Relaxed structures: P63mc CdSe(11-20) on Pna21 LiB3O5(100)

2 cells of CdSe(11-20) on 3 of LiB3O5(100), with [0001] along [010]; the film is strained by +4.0% and +3.4% in the plane and −3.4% along its normal. The learned potential PET-MAD placed the film on the substrate, for up to three pairs of terminations. DFT then relaxed up to 6 Å on each side of the interface, with the rest of the substrate held and the rest of the film rigid, and the same atoms of each slab alone.

The strained slab of P63mc CdSe(11-20) alone (44 Cd and 44 Se atoms), relaxed in r2SCAN+rVV10:
88
Lattice="0 7.3279 0 -15.504 0 0 0 0 34.56" pbc="T T F"
Se -14.847 0.04 6.743
Se -7.095 0.04 6.743
Se -12.229 3.707 6.744
Se -4.479 3.707 6.744
Cd -14.399 2.489 7.428
Cd -6.649 2.489 7.429
Cd -12.672 6.158 7.426
Cd -4.921 6.157 7.426
Se -10.907 0.097 8.929
Se -3.155 0.096 8.929
Cd -10.943 2.82 8.86
Cd -3.191 2.819 8.859
Se -8.419 3.76 8.929
Se -0.666 3.757 8.928
Cd -8.377 6.481 8.862
Cd -0.626 6.479 8.862
Se -14.776 0.122 10.996
Se -7.023 0.123 10.997
Se -12.302 3.788 10.995
Se -4.55 3.788 10.995
Cd -14.816 2.825 11.051
Cd -7.064 2.826 11.051
Cd -12.258 6.49 11.053
Cd -4.506 6.49 11.053
Se -10.9 0.159 13.097
Se -3.148 0.159 13.097
Cd -10.942 2.865 13.095
Cd -3.19 2.865 13.095
Se -8.426 3.823 13.094
Se -0.674 3.823 13.094
Cd -8.384 6.528 13.096
Cd -0.632 6.528 13.096
Se -14.776 0.159 15.187
Se -7.024 0.159 15.187
Cd -14.818 2.865 15.185
Cd -7.066 2.865 15.185
Se -12.302 3.823 15.184
Se -4.55 3.823 15.184
Cd -12.261 6.528 15.186
Cd -4.508 6.528 15.186
Se -10.9 0.159 17.277
Se -3.148 0.159 17.277
Cd -10.942 2.865 17.275
Cd -3.19 2.865 17.275
Se -8.426 3.823 17.274
Se -0.674 3.823 17.274
Cd -8.384 6.528 17.276
Cd -0.632 6.528 17.276
Se -14.776 0.159 19.367
Se -7.024 0.159 19.367
Cd -14.818 2.865 19.365
Cd -7.066 2.865 19.365
Se -12.302 3.823 19.364
Se -4.55 3.823 19.364
Cd -12.261 6.528 19.366
Cd -4.508 6.528 19.366
Se -10.9 0.159 21.457
Se -3.148 0.159 21.457
Cd -10.942 2.865 21.454
Cd -3.19 2.865 21.454
Se -8.426 3.823 21.454
Se -0.674 3.823 21.454
Cd -8.384 6.528 21.456
Cd -0.632 6.528 21.456
Cd -14.819 2.828 23.498
Cd -7.066 2.828 23.498
Cd -12.258 6.492 23.5
Cd -4.506 6.492 23.5
Se -14.776 0.126 23.559
Se -7.024 0.126 23.559
Se -12.303 3.79 23.558
Se -4.551 3.79 23.558
Se -10.906 0.092 25.627
Se -3.154 0.092 25.627
Se -8.422 3.756 25.625
Se -0.67 3.756 25.625
Cd -10.948 2.818 25.694
Cd -3.196 2.818 25.694
Cd -8.377 6.479 25.694
Cd -0.625 6.479 25.694
Cd -14.404 2.488 27.127
Cd -6.652 2.488 27.127
Cd -12.672 6.159 27.132
Cd -4.92 6.159 27.132
Se -14.851 0.038 27.817
Se -7.099 0.038 27.817
Se -12.231 3.708 27.81
Se -4.479 3.708 27.81

The interface (90 B, 44 Cd, 30 Li, 150 O and 44 Se atoms), relaxed in r2SCAN+rVV10:
358
Lattice="0 7.3279 0 -15.504 0 0 0 0 57.6" pbc="T T F"
O -11.824 0.762 6.966
O -6.656 0.762 6.966
O -1.488 0.762 6.966
B -12.09 2.059 7.433
B -6.922 2.059 7.433
B -1.754 2.059 7.433
B -12.535 7.091 7.539
B -7.367 7.091 7.539
B -2.199 7.091 7.539
O -11.249 3.017 7.656
O -6.081 3.017 7.656
O -0.913 3.017 7.656
O -11.92 5.865 7.8
O -6.753 5.865 7.8
O -1.585 5.865 7.8
O -13.442 2.289 7.869
O -8.274 2.289 7.869
O -3.106 2.289 7.869
O -13.794 7.278 8.057
O -8.626 7.278 8.057
O -3.458 7.278 8.057
Li -12.748 4.109 8.191
Li -7.58 4.109 8.191
Li -2.413 4.109 8.191
B -14.04 1.24 8.507
B -8.872 1.24 8.507
B -3.704 1.24 8.507
B -11.085 6.055 8.889
B -5.917 6.055 8.889
B -0.749 6.055 8.889
O -15.29 5.122 9.199
O -10.122 5.122 9.199
O -4.954 5.122 9.199
Li -10.44 3.164 9.322
Li -5.272 3.164 9.322
Li -0.104 3.164 9.322
O -11.242 7.159 9.637
O -6.074 7.159 9.637
O -0.906 7.159 9.637
O -14.706 1.462 9.66
O -9.539 1.462 9.66
O -4.37 1.462 9.66
O -13.245 4.605 10.099
O -8.077 4.605 10.099
O -2.909 4.605 10.099
B -14.27 5.503 10.067
B -9.102 5.503 10.067
B -3.934 5.503 10.067
B -15.319 0.372 10.441
B -10.151 0.372 10.441
B -4.983 0.372 10.441
O -14.316 6.656 10.779
O -9.148 6.656 10.779
O -3.98 6.656 10.779
O -11.722 2.988 10.941
O -6.554 2.988 10.941
O -1.386 2.988 10.941
B -12.649 4.081 11.321
B -7.481 4.081 11.321
B -2.313 4.081 11.321
O -10.698 0.922 11.67
O -5.53 0.922 11.67
O -0.362 0.922 11.67
B -11.713 1.84 11.657
B -6.545 1.84 11.657
B -1.377 1.84 11.657
O -11.894 5.173 11.974
O -6.726 5.173 11.974
O -1.558 5.173 11.974
O -13.702 3.636 12.23
O -8.534 3.636 12.23
O -3.366 3.636 12.23
Li -12.928 6.838 12.251
Li -7.76 6.838 12.251
Li -2.592 6.838 12.251
O -12.775 1.467 12.47
O -7.607 1.467 12.47
O -2.439 1.467 12.47
B -13.677 2.453 12.878
B -8.509 2.453 12.878
B -3.341 2.453 12.878
B -11.093 4.875 13.037
B -5.925 4.875 13.037
B -0.757 4.875 13.037
O -15.359 5.861 13.445
O -10.191 5.861 13.445
O -5.023 5.861 13.445
Li -10.344 0.49 13.664
Li -5.176 0.49 13.664
Li -0.008 0.49 13.664
O -11.118 3.692 13.685
O -5.95 3.692 13.685
O -0.782 3.692 13.685
O -14.478 2.155 13.941
O -9.31 2.155 13.941
O -4.142 2.155 13.941
O -13.271 6.413 14.246
O -8.103 6.413 14.246
O -2.935 6.413 14.246
B -14.286 5.494 14.25
B -9.118 5.494 14.25
B -3.95 5.494 14.25
B -15.231 3.248 14.598
B -10.063 3.248 14.598
B -4.895 3.248 14.598
O -14.281 4.335 14.957
O -9.113 4.335 14.957
O -3.945 4.335 14.957
O -11.697 0.671 15.109
O -6.529 0.671 15.109
O -1.361 0.671 15.109
B -12.647 6.912 15.468
B -7.479 6.912 15.468
B -2.311 6.912 15.468
B -11.702 1.83 15.816
B -6.534 1.83 15.816
B -1.366 1.83 15.816
O -10.688 2.749 15.82
O -5.519 2.749 15.82
O -0.351 2.749 15.82
O -11.894 5.818 16.125
O -6.726 5.818 16.125
O -1.558 5.818 16.125
O -13.702 0.028 16.381
O -8.534 0.028 16.381
O -3.366 0.028 16.381
Li -12.928 4.154 16.402
Li -7.76 4.154 16.402
Li -2.592 4.154 16.402
O -12.775 2.197 16.621
O -7.607 2.197 16.621
O -2.439 2.197 16.621
B -13.677 1.211 17.029
B -8.509 1.211 17.029
B -3.341 1.211 17.029
B -11.093 6.116 17.188
B -5.925 6.116 17.188
B -0.757 6.116 17.188
O -15.359 5.131 17.596
O -10.191 5.131 17.596
O -5.023 5.131 17.596
Li -10.344 3.174 17.815
Li -5.176 3.174 17.815
Li -0.008 3.174 17.815
O -11.118 7.3 17.836
O -5.95 7.3 17.836
O -0.782 7.3 17.836
O -14.478 1.51 18.092
O -9.31 1.51 18.092
O -4.142 1.51 18.092
O -13.271 4.579 18.397
O -8.103 4.579 18.397
O -2.935 4.579 18.397
B -14.286 5.498 18.401
B -9.118 5.498 18.401
B -3.95 5.498 18.401
B -15.231 0.416 18.749
B -10.063 0.416 18.749
B -4.895 0.416 18.749
O -14.281 6.657 19.108
O -9.113 6.657 19.108
O -3.945 6.657 19.108
O -11.697 2.993 19.26
O -6.529 2.993 19.26
O -1.361 2.993 19.26
B -12.647 4.08 19.619
B -7.479 4.08 19.619
B -2.311 4.08 19.619
O -10.688 0.915 19.971
O -5.519 0.915 19.971
O -0.351 0.915 19.971
B -11.702 1.834 19.967
B -6.534 1.834 19.967
B -1.366 1.834 19.967
O -11.894 5.173 20.276
O -6.726 5.173 20.276
O -1.558 5.173 20.276
O -13.702 3.636 20.532
O -8.534 3.636 20.532
O -3.366 3.636 20.532
Li -12.928 6.838 20.553
Li -7.76 6.838 20.553
Li -2.592 6.838 20.553
O -12.775 1.467 20.772
O -7.607 1.467 20.772
O -2.439 1.467 20.772
B -13.677 2.453 21.18
B -8.509 2.453 21.18
B -3.341 2.453 21.18
B -11.093 4.875 21.339
B -5.925 4.875 21.339
B -0.757 4.875 21.339
O -15.359 5.861 21.747
O -10.191 5.861 21.747
O -5.023 5.861 21.747
Li -10.344 0.49 21.966
Li -5.176 0.49 21.966
Li -0.008 0.49 21.966
O -11.118 3.692 21.987
O -5.95 3.692 21.987
O -0.782 3.692 21.987
O -14.471 2.153 22.233
O -4.14 2.153 22.236
O -9.308 2.165 22.25
O -2.913 6.381 22.547
B -14.3 5.497 22.554
B -9.125 5.495 22.57
B -3.946 5.483 22.555
O -13.29 6.427 22.559
O -8.117 6.417 22.564
B -15.238 3.235 22.895
B -4.892 3.246 22.896
B -10.061 3.254 22.902
O -14.28 4.333 23.244
O -9.144 4.345 23.289
O -3.956 4.329 23.265
O -1.33 0.624 23.436
O -11.746 0.684 23.472
O -6.55 0.671 23.456
B -2.299 6.88 23.78
B -12.766 6.981 23.795
B -7.554 6.958 23.799
O -5.479 2.728 24.121
O -0.315 2.715 24.098
O -10.713 2.77 24.127
B -11.708 1.834 24.187
B -6.503 1.831 24.164
B -1.296 1.782 24.155
Li -12.715 4.091 24.327
O -1.606 5.763 24.48
O -3.366 0.038 24.64
O -13.852 0.195 24.594
O -8.646 0.18 24.597
O -12.173 5.876 24.583
O -6.949 5.865 24.571
Li -2.591 4.09 24.794
Li -7.858 4.177 24.946
O -2.316 2.123 25.041
O -12.754 2.247 25.035
O -7.525 2.219 25.034
B -13.724 1.307 25.337
B -8.491 1.289 25.339
B -3.264 1.173 25.35
B -0.93 5.965 25.633
B -11.465 6.107 25.718
B -6.256 6.069 25.72
Li -4.917 3.186 26.017
O -11.223 0.075 26.144
O -6.037 0.019 26.205
Li -10.165 3.233 26.192
O -0.807 7.25 26.155
O -0.255 4.946 26.261
O -5.619 5.008 26.299
O -10.875 5.06 26.347
O -4.136 1.417 26.394
O -9.351 1.494 26.405
O -3.403 4.309 26.436
O -14.525 1.435 26.455
O -8.672 4.344 26.605
B -15.087 0.174 26.72
B -4.782 0.223 26.745
B -9.963 0.266 26.666
B -4.252 5.254 26.7
Li -15.45 3.085 26.9
B -9.523 5.292 26.853
O -4.014 6.529 27.216
O -9.247 6.613 27.246
B -14.793 5.223 27.289
O -14.401 6.556 27.394
O -14.321 4.192 27.94
Se -5.331 1.186 29.531
Se -13.052 1.214 29.562
Se -10.597 4.808 29.613
Se -2.63 4.804 29.635
Cd -13.029 3.834 29.774
Cd -4.846 3.638 30.238
Cd -3.152 7.267 30.193
Cd -10.932 7.28 30.258
Cd -14.347 0.299 31.649
Cd -6.623 0.218 31.652
Se -9.118 1.186 31.716
Se -1.385 1.226 31.687
Cd -9.261 3.88 31.653
Se -6.694 4.841 31.673
Cd -1.396 3.947 31.787
Se -14.427 4.925 31.758
Cd -10.493 0.273 33.84
Cd -2.717 0.279 33.82
Se -12.999 1.239 33.793
Se -5.252 1.215 33.752
Cd -13.028 3.938 33.797
Cd -5.335 3.92 33.808
Se -10.519 4.899 33.798
Se -2.828 4.905 33.835
Cd -14.354 0.292 35.88
Cd -6.602 0.292 35.88
Se -9.118 1.251 35.881
Se -1.366 1.251 35.881
Cd -9.159 3.957 35.879
Cd -1.407 3.957 35.879
Se -14.396 4.915 35.878
Se -6.644 4.915 35.878
Cd -10.478 0.292 37.97
Cd -2.726 0.292 37.97
Se -12.994 1.251 37.971
Se -5.242 1.251 37.971
Cd -13.035 3.957 37.968
Cd -5.283 3.957 37.968
Se -10.52 4.915 37.968
Se -2.768 4.915 37.968
Cd -14.354 0.292 40.06
Cd -6.602 0.292 40.06
Se -9.118 1.251 40.061
Se -1.366 1.251 40.061
Cd -9.159 3.957 40.058
Cd -1.407 3.957 40.058
Se -14.396 4.915 40.058
Se -6.644 4.915 40.058
Cd -10.478 0.292 42.15
Cd -2.726 0.292 42.15
Cd -13.035 3.957 42.148
Cd -5.283 3.957 42.148
Se -10.52 4.915 42.148
Se -2.768 4.915 42.148
Se -12.994 1.251 42.151
Se -5.242 1.251 42.151
Cd -14.354 0.292 44.239
Cd -6.602 0.292 44.239
Se -9.118 1.251 44.24
Se -1.366 1.251 44.24
Cd -9.159 3.957 44.238
Cd -1.407 3.957 44.238
Se -14.396 4.915 44.237
Se -6.644 4.915 44.237
Cd -10.476 0.256 46.283
Cd -2.724 0.256 46.283
Se -12.993 1.218 46.343
Se -5.241 1.218 46.343
Cd -13.036 3.92 46.281
Cd -5.284 3.92 46.281
Se -10.521 4.882 46.342
Se -2.769 4.882 46.342
Se -9.124 1.184 48.41
Se -1.372 1.184 48.41
Se -14.391 4.848 48.408
Se -6.639 4.848 48.408
Cd -14.346 0.243 48.477
Cd -6.594 0.243 48.477
Cd -9.165 3.91 48.478
Cd -1.413 3.91 48.478
Cd -12.621 3.58 49.911
Cd -4.869 3.58 49.911
Cd -10.89 7.251 49.915
Cd -3.138 7.251 49.915
Se -13.069 1.131 50.6
Se -5.317 1.131 50.6
Se -10.448 4.8 50.594
Se -2.696 4.8 50.594
